Relaxed structures: amorphous Zn63W20Ga17 oxide

A learned potential made each cell by melting and quenching, and DFT then relaxed it at 0 K.

A cell of the glass, with its volume free (Ga6O58W8Zn25), relaxed in r2SCAN+rVV10:
97
Lattice="10.7321 0 0 0 10.7321 0 0 0 10.7321" pbc="T T T"
O 5.107 9.071 0
O 10.04 6.212 0.331
O 9.803 9.067 0.334
Ga 0.67 10.184 0.279
Zn 1.009 2.497 0.364
O 9.888 2.989 0.409
Zn 1.512 5.938 0.539
O 7.645 7.846 0.632
O 2.19 3.987 0.694
O 3.008 7.103 0.974
O 8.102 1.312 1.444
W 9.328 7.529 1.363
Ga 6.096 8.456 1.415
Zn 5.468 3.202 1.768
O 7.413 3.939 1.762
W 8.975 3.15 1.987
O 0.874 10.267 2.174
O 3.716 2.141 2.363
O 6.387 10.055 2.363
O 1.137 2.409 2.485
W 2.452 3.768 2.537
O 10.712 7.91 2.501
O 4.223 4.534 2.607
O 1.587 5.428 2.651
Zn 3.705 6.552 2.666
O 5.424 7.419 2.715
Zn 2.179 0.762 2.849
O 9.865 4.387 2.874
O 8.421 6.873 2.863
O 9.028 9.914 2.982
W 7.647 0.366 3.078
O 6.279 1.893 3.365
O 8.954 2.006 3.514
W 0.147 9.397 3.83
Ga 4.512 1.795 4.038
Zn 6.711 6.885 3.955
Zn 9.074 5.592 4.19
O 1.756 8.784 4.304
O 3.246 0.589 4.46
O 2.305 3.642 4.494
Zn 1.367 5.474 4.63
O 3.171 6.37 4.621
O 0.144 0.247 4.712
Zn 6.922 3.244 4.789
O 7.229 5.135 4.773
O 7.508 0.121 4.928
Zn 9.978 1.91 5.116
O 9.911 8.423 5.1
O 4.973 3.057 5.335
Zn 4.183 4.874 5.455
O 10.445 5.356 5.496
Ga 2.655 7.831 5.639
O 7.072 7.707 5.692
Zn 8.244 9.19 5.899
O 8.31 2.682 6.036
O 3.887 9.04 6.142
Zn 2.878 10.691 6.231
Zn 1.973 2.964 6.348
Zn 5.35 7.978 6.568
Zn 6.963 5.754 6.674
Zn 10.187 6.962 6.668
O 0.137 2.491 6.786
Zn 7.677 1.111 6.859
Zn 9.547 3.998 6.855
O 4.988 6.068 6.885
O 1.439 7.248 6.887
O 2.891 4.577 7.037
Zn 4.844 2.339 7.205
O 3.091 1.691 7.312
O 8.86 10.371 7.376
O 8.745 5.607 7.506
O 1.411 10.316 7.5
Zn 10.594 0.695 7.606
O 6.096 3.733 7.684
O 6.05 0.801 7.854
O 6.308 8.72 8.127
Zn 1.153 8.523 8.289
W 3.414 5.688 8.436
O 9.753 7.961 8.495
O 3.738 7.489 8.725
Zn 2.436 0.687 8.883
O 4.041 10.34 8.975
W 5.81 10.106 9.06
O 8.028 2.739 9.157
Ga 9.064 9.547 9.185
O 1.863 5.652 9.325
Zn 8.919 6.307 9.303
W 6.577 3.786 9.431
O 4.558 4.833 9.469
O 10.173 0.326 9.596
O 7.289 5.351 9.911
O 7.455 10.388 9.949
O 1.699 8.933 10.081
Zn 8.65 1.338 10.312
Ga 3.404 8.297 10.392
O 5.7 2.766 10.632
O 1.841 0.904 10.659

A cell of the glass, with its volume free (Ga8O62W8Zn26), relaxed in r2SCAN+rVV10:
104
Lattice="10.8958 0 0 0 10.8958 0 0 0 10.8958" pbc="T T T"
O 0.94 0.399 0.016
Zn 2.68 2.724 0.055
O 4.232 4.038 0.113
Zn 7.622 6.635 0.149
O 8.195 3.178 0.155
O 3.369 6.664 1.098
O 4.864 9.609 1.142
Zn 3.707 0.181 1.155
O 9.367 0.65 1.237
W 10.535 5.014 1.152
O 10.328 9.142 1.24
Ga 4.661 5.355 1.339
O 10.684 3.253 1.37
O 6.517 5.42 1.426
Zn 8.377 9.365 1.438
W 0.576 10.455 1.527
O 6.04 2.535 1.624
O 2.913 1.829 1.839
Ga 7.495 3.789 1.902
O 8.145 7.468 1.868
O 2.179 9.737 1.871
Zn 3.769 8.382 2.078
O 0.676 5.942 2.241
O 8.942 5.064 2.341
Zn 4.372 2.87 2.548
O 7.457 10.231 2.835
Zn 6.765 1.058 2.858
O 0.363 0.722 2.971
O 4.067 4.748 3.03
Zn 10.041 2.252 3.119
O 8.128 2.486 3.123
Zn 2.443 5.968 3.06
W 7.449 6.551 3.271
O 5.812 7.227 3.335
Zn 1.943 1.756 3.535
O 1.292 3.599 3.723
O 3.11 7.768 3.838
O 0.308 7.986 3.771
O 5.052 1.52 3.894
O 6.963 4.868 4.032
O 8.179 7.477 4.643
Zn 7.355 9.494 4.569
Zn 5.065 5.035 4.715
Zn 8.097 3.473 4.91
O 10.01 3.031 4.98
W 1.486 8.193 5.016
O 1.643 9.96 4.982
O 1.805 5.932 5.059
O 2.786 1.414 5.242
W 0.634 4.495 5.177
Zn 4.568 8.005 5.224
O 10.062 5.516 5.371
O 5.657 9.541 5.412
W 4.533 2.032 5.59
O 6.374 2.692 5.747
O 3.958 3.708 5.726
O 8.814 10.243 5.721
O 5.022 6.248 6.184
Zn 9.392 7.162 6.189
Zn 1.63 0.324 6.388
O 0.302 7.946 6.443
O 2.983 8.056 6.575
O 1.124 3.686 6.693
Zn 10.165 2.791 6.998
O 8.435 1.89 7.145
O 7.823 4.669 7.13
O 10.829 0.885 7.172
O 4.708 1.161 7.179
W 9.009 0.038 7.336
Zn 3.356 6.201 7.28
Zn 6.588 6.233 7.313
Zn 5.969 9.49 7.266
O 7.299 8.01 7.366
Ga 7.007 3.015 7.469
O 7.38 10.659 8.046
O 1.704 5.793 8.249
O 9.527 6.861 8.246
O 2.287 10.772 8.17
Zn 0.52 7.449 8.347
O 9.776 9.556 8.344
Zn 2.958 8.833 8.379
O 10.083 3.902 8.626
Ga 3.948 0.467 8.709
Ga 8.802 5.198 8.81
Ga 8.425 8.33 8.785
O 4.783 9.664 8.823
O 5.933 3.119 8.903
Ga 0.982 4.249 8.902
Zn 0.801 0.962 9.047
O 4.111 6.322 9.175
O 1.744 2.65 9.316
O 9.547 1.113 9.371
Zn 5.29 4.87 9.421
O 7.08 5.815 9.368
O 1.769 8.074 9.697
Ga 2.524 6.445 10.208
O 4.03 1.194 10.355
O 7.65 8.641 10.442
Zn 5.917 9.587 10.455
O 6.955 0.597 10.622
Zn 5.58 2.358 10.638
O 1.165 5.08 10.72
O 9.453 5.744 10.709
W 8.532 1.422 10.782

A cell of the glass, with its volume free (Ga6O58W8Zn25), relaxed in r2SCAN+rVV10:
97
Lattice="10.9943 0 0 0 10.9943 0 0 0 10.9943" pbc="T T T"
O 7.749 0.978 0.173
O 5.034 2.14 0.227
O 8.189 7.169 0.291
O 5.349 9.967 0.334
O 1.9 3.213 0.439
O 6.366 4.868 0.381
O 10.321 2.459 0.551
Ga 6.539 8.159 0.589
Zn 8.144 5.28 0.922
O 2.824 0.84 1.138
O 2.007 9.034 1.121
O 3.529 5.504 1.223
Zn 9.356 8.467 1.231
Zn 3.747 10.163 1.294
O 10.292 10.25 1.254
Zn 6.555 0.063 1.41
Ga 5.289 5.473 1.742
O 7.55 9.376 1.699
O 0.176 4.551 1.929
O 5.713 7.285 2.02
Zn 2.054 4.839 2.186
Ga 10.01 3.047 2.288
O 8.651 4.321 2.614
Ga 10.165 10.929 2.942
O 9.354 7.425 2.995
O 6.41 0.962 3.082
O 3.868 9.609 3.138
Zn 10.109 5.678 3.241
Zn 2.003 9.255 3.191
O 5.654 4.539 3.262
O 10.023 1.675 3.444
Ga 4.966 8.196 3.474
Zn 7.818 8.859 3.558
O 0.925 10.804 3.786
O 0.991 7.843 3.895
Zn 7.379 4.379 4.083
O 2.271 5.105 4.066
O 9.399 9.839 4.206
O 4.193 2.352 4.341
Zn 4.055 4.458 4.31
O 4.255 6.849 4.444
O 1.415 2.66 4.53
Ga 10.307 8.224 4.456
W 5.747 1.58 4.616
O 6.348 8.595 4.67
Zn 2.387 6.907 4.937
W 0.976 1.084 5.155
O 10.346 5.168 5.158
O 6.896 2.801 5.339
Zn 1.077 4.382 5.405
Zn 5.828 6.531 5.628
O 7.548 5.542 5.664
O 5.584 0.258 5.793
O 9.519 7.521 5.951
O 2.322 0.532 6.135
O 4.667 4.831 6.14
O 10.636 1.307 6.31
Zn 5.733 9.4 6.406
W 9.252 5.853 6.702
O 2.001 7.515 6.664
Zn 7.042 3.771 7.115
O 2.109 4.28 7.061
O 8.985 3.936 7.174
O 5.508 7.632 7.161
O 4.215 2.451 7.328
Zn 3.653 0.618 7.566
Zn 3.582 7.984 7.607
Zn 10.121 2.52 7.713
W 3.87 4.182 7.656
O 4.313 9.865 7.823
O 10.639 5.934 7.907
Zn 1.52 6.198 7.963
O 8.161 6.467 8.136
O 5.812 4.64 8.344
O 3.475 5.996 8.513
Zn 6.228 6.562 8.633
O 6.876 2.295 8.734
O 7.047 10.356 8.816
O 9.488 1.019 8.964
O 0.312 3.193 9.102
W 7.748 0.883 9.398
O 3.034 1.05 9.41
O 2.313 8.302 9.411
Zn 5.216 9.489 9.435
O 3.699 3.704 9.606
Zn 9.316 6.692 9.693
O 0.77 10.609 9.909
O 5.649 7.695 10.04
Zn 5.818 3.609 10.061
O 1.257 5.524 10.313
Zn 3.298 5.641 10.367
O 10.641 7.97 10.505
W 1.147 8.985 10.521
W 0.263 4.052 10.643
O 9.615 4.889 10.611
Zn 10.504 0.69 10.901
W 3.271 2.028 10.852

A cell of the glass, with its volume free (Ga8O61W8Zn25), relaxed in r2SCAN+rVV10:
102
Lattice="10.9768 0 0 0 10.9768 0 0 0 10.9768" pbc="T T T"
O 10.113 2.228 0.031
O 3.1 1.95 0.31
O 5.122 4.955 0.342
O 7.854 4.126 0.366
Zn 0.565 5.382 0.351
Zn 4.276 9.665 0.48
Zn 7.207 10.778 0.529
W 6.282 3.336 0.651
O 9.153 10.707 0.728
O 4.567 7.649 0.767
Zn 8.31 6.224 0.984
O 6.891 1.648 1.108
O 0.512 9.466 1.101
O 1.818 4.276 1.28
Zn 9.5 3.416 1.369
O 10.003 5.347 1.578
W 2.3 2.649 1.766
Ga 5.119 6.176 1.784
O 8.695 8.165 1.778
W 9.914 9.53 1.894
O 4.257 10.84 2.055
O 0.859 1.728 2.26
O 5.889 3.691 2.412
O 6.911 6.163 2.462
O 7.252 10.524 2.739
Zn 7.721 1.476 3.012
O 10.943 7.834 3.001
O 8.8 3.021 3.134
O 5.621 8.686 3.122
O 3.34 2.795 3.201
Ga 10.587 6.04 3.185
Zn 7.385 7.926 3.22
O 4.108 6.029 3.332
O 10.004 10.461 3.421
W 5.451 10.592 3.359
Zn 7.514 4.637 3.651
Zn 0.492 0.707 3.906
O 5.918 1.331 3.955
O 0.923 5.017 3.964
Zn 5.019 3.074 4.107
O 1.735 10.247 4.208
Ga 2.58 5.642 4.326
Zn 4.342 7.858 4.319
Ga 0.978 8.608 4.308
O 9.242 5.502 4.367
Zn 10.021 3.575 4.683
O 2.455 7.512 4.865
O 4.697 10.147 4.949
O 7.913 8.019 5.061
O 0.16 2.083 5.223
O 6.322 4.09 5.186
Zn 2.983 10.574 5.629
O 3.414 4.741 5.737
Zn 9.603 6.75 5.822
O 10.941 8.201 5.817
O 8.643 3.275 6.043
Zn 5.219 5.555 5.998
O 5.335 7.469 5.974
O 2.683 1.48 6.079
W 7.173 8.447 6.703
O 0.445 10.952 6.808
W 1.085 1.649 6.864
Zn 1.654 7.904 6.869
W 7.142 3.39 7.035
O 6.572 1.754 7.302
O 0.966 3.519 7.266
Ga 2.516 4.551 7.347
O 2.885 9.437 7.261
O 8.494 9.517 7.258
Zn 10.369 9.462 7.345
O 9.918 5.885 7.484
O 5.896 9.528 7.507
O 5.8 4.615 7.611
O 7.397 6.996 7.641
Zn 4.384 8.199 7.581
O 1.933 6.226 7.761
Zn 10.142 3.928 8.119
O 10.197 1.904 8.206
O 8.098 3.888 8.523
O 0.301 8.271 8.528
O 1.943 1.302 8.632
Zn 6.228 0.151 8.681
Ga 2.865 10.612 8.744
Ga 0.351 6.424 8.773
O 4.388 0.647 8.878
O 3.354 3.943 8.858
Zn 8.473 5.838 8.945
O 4.643 7.045 9.074
Zn 4.93 5.088 9.316
O 7.969 0.649 9.502
Ga 3.688 2.243 9.47
O 10.777 10.613 9.599
W 9.712 1.034 9.732
O 10.516 5.033 9.742
O 5.484 2.792 10.077
Zn 6.114 7.858 10.247
O 2.805 9.453 10.171
O 7.687 6.836 10.32
Zn 0.867 8.933 10.267
Zn 3.193 7.277 10.354
O 1.363 6.912 10.515
O 5.987 9.8 10.479

A cell of the glass, with its volume free (Ga6O58W8Zn25), relaxed in r2SCAN+rVV10:
97
Lattice="10.6983 0 0 0 10.6983 0 0 0 10.6983" pbc="T T T"
W 1.703 9.702 0.026
O 6.123 0.94 0.094
W 10.55 6.202 0.099
O 5.758 8.874 0.311
Ga 5.565 2.637 0.557
O 2.722 8.507 0.88
Ga 9.708 0.222 0.984
Zn 1.885 3.483 1.093
O 8.139 9.97 1.212
Zn 8.844 3.219 1.367
O 0.364 9.563 1.44
O 3.975 2.648 1.488
O 7.902 7.426 1.513
O 6.843 2.767 1.927
O 2.708 5.071 1.927
O 0.005 6.548 1.851
Zn 3.109 6.947 1.873
Zn 6.958 0.733 1.981
O 2.08 0.888 2.209
O 5.049 6.403 2.202
O 9.525 1.411 2.405
Zn 4.429 4.351 2.464
O 0.76 3.373 2.769
O 8.795 4.437 2.854
Zn 0.598 8.301 2.872
Zn 8.095 8.943 2.918
O 5.116 0.564 3.025
W 3.468 1.403 3.229
Zn 9.112 6.314 3.199
Zn 0.578 1.489 3.346
O 2.206 7.575 3.51
O 5.96 8.589 3.454
Zn 7.201 3.735 3.734
Zn 1.9 4.607 3.686
W 5.759 6.798 3.839
O 9.617 8.246 3.845
O 7.493 10.609 3.885
O 3.397 3.057 3.957
O 5.557 4.709 4.037
Zn 10.036 3.673 4.251
O 7.436 6.492 4.323
Zn 8.849 1.105 4.352
Ga 5.809 10.164 4.44
O 3.033 0.527 4.7
O 10.604 0.351 4.82
O 10.184 5.535 4.938
O 8.344 2.803 5.08
O 4.566 7.031 5.183
Ga 2.428 7.164 5.268
O 2.616 5.255 5.364
Zn 10.179 9.091 5.466
O 0.676 2.811 5.561
Zn 4.4 4.295 5.567
O 0.739 7.508 6.076
O 5.194 10.014 6.1
O 4.847 2.5 6.273
O 2.997 8.671 6.271
Ga 0.391 1.156 6.507
Zn 3.892 0.758 6.554
Zn 1.818 3.834 6.64
W 10.166 6.136 6.648
Zn 8.577 3.099 6.996
O 6.354 7.682 6.977
O 10.494 10.006 7.148
O 5.796 4.683 7.223
O 8.712 5.034 7.244
O 9.167 7.565 7.153
W 4.661 8.218 7.19
O 2.062 0.817 7.383
Zn 1.684 9.491 7.403
O 0.742 5.323 7.655
O 10.006 2.042 7.807
Zn 7.117 6.093 7.79
O 3.869 6.777 7.938
W 5.409 3.063 8.03
O 3.209 3.778 8.009
O 7.087 2.278 8.095
Zn 9.557 9.004 8.484
O 4.521 1.45 8.566
O 4.566 9.318 8.561
Zn 2.638 5.502 8.7
Zn 2.652 1.958 8.977
O 1.456 8.794 9.212
O 7.958 9.644 9.367
Zn 7.603 0.893 9.476
Ga 10.499 2.029 9.564
O 7.108 6.917 9.565
O 5.395 3.724 9.793
O 9.718 7.611 10.024
Zn 4.814 10.485 10.028
O 1.342 2.857 10.085
O 0.177 0.243 10.169
O 1.522 6.007 10.199
O 2.921 0.286 10.374
O 8.942 1.884 10.569
O 9.646 4.691 10.651
W 7.375 8.293 10.667

A cell of the glass, with its volume free (Ga6O58W8Zn25), relaxed in r2SCAN+rVV10:
97
Lattice="10.9532 0 0 0 10.9532 0 0 0 10.9532" pbc="T T T"
W 9.683 0.938 0.131
O 0.522 1.779 0.227
Zn 8.986 7.178 0.228
O 2.896 7.507 0.286
O 8.213 5.332 0.446
O 8.284 2.051 0.572
O 0.004 6.702 0.669
O 6.445 10.626 0.707
Zn 10.001 4.813 1.201
Ga 6.588 8.833 1.175
W 1.637 6.857 1.42
Zn 6.734 5.2 1.582
O 4.894 5.949 1.611
O 10.072 0.243 1.742
O 2.145 5.252 1.828
O 8.302 8.265 1.782
Zn 1.176 2.468 1.903
Zn 6.807 1.806 2.093
Zn 4.194 4.174 2.15
O 3.088 2.651 2.291
O 6.106 3.568 2.432
O 10.821 3.673 2.531
O 5.552 8.694 2.639
O 4.963 0.891 2.79
Zn 9.191 9.905 2.915
O 1.466 7.806 2.956
O 9.543 5.704 3.054
O 1.512 1.034 3.156
O 7.487 0.301 3.313
Ga 8.359 7.098 3.367
Zn 5.023 7.001 3.47
W 3.375 1.248 3.582
O 8.556 2.921 3.645
O 6.831 6.122 3.557
Zn 5.833 10.26 3.675
Zn 7.033 4.193 4.093
W 10.109 4.143 4.239
O 4.005 4.81 4.185
O 3.139 10.528 4.224
O 9.429 8.289 4.265
O 9.867 0.007 4.469
Ga 8.538 1.282 4.493
Zn 0.138 7.216 4.465
Zn 2.544 8.779 4.632
Zn 0.627 0.869 4.78
O 0.466 5.361 4.895
O 3.853 7.47 4.874
O 3.63 2.231 5.091
O 10.924 2.776 5.089
O 8.791 4.622 5.49
O 5.364 9.788 5.464
O 6.027 3.334 5.614
W 4.302 4.049 5.728
O 0.898 8.522 5.761
Zn 10.074 9.601 5.885
O 8.468 1.726 6.316
O 0.43 0.381 6.616
Zn 0.944 4.84 6.723
O 5.021 5.409 6.728
Zn 4.375 7.267 6.675
Zn 7.719 3.505 6.763
O 2.799 4.122 6.849
O 3.086 10.327 7.045
O 5.849 0.775 7.112
W 4.895 10.227 7.12
Zn 10.208 1.791 7.198
O 8.803 9.711 7.311
Zn 7.76 0.31 7.465
Ga 1.215 7.831 7.514
O 0.059 6.383 7.572
O 7.375 6.485 7.586
O 0.125 3.432 7.836
Zn 9.19 6.445 7.824
O 2.802 7.005 7.801
O 5.456 8.625 7.837
Ga 1.571 10.892 7.979
Zn 6.209 5.233 8.448
O 7.372 3.733 8.58
Zn 3.08 5.276 8.609
O 0.822 9.304 8.61
Zn 7.036 7.933 8.827
O 1.79 1.49 8.921
Zn 9.837 9.36 8.914
O 7.293 0.914 9.247
O 10.05 1.524 9.238
O 4.652 10.771 9.236
O 8.921 7.735 9.414
W 0.735 2.925 9.522
O 4.708 5.548 9.583
O 2.016 4.138 9.773
Zn 8.365 3.706 10.143
W 5.861 0.676 10.246
O 10.326 3.945 10.395
O 9.17 10.308 10.46
O 6.084 7.887 10.639
O 5.312 2.2 10.895
Ga 4.629 6.764 10.915
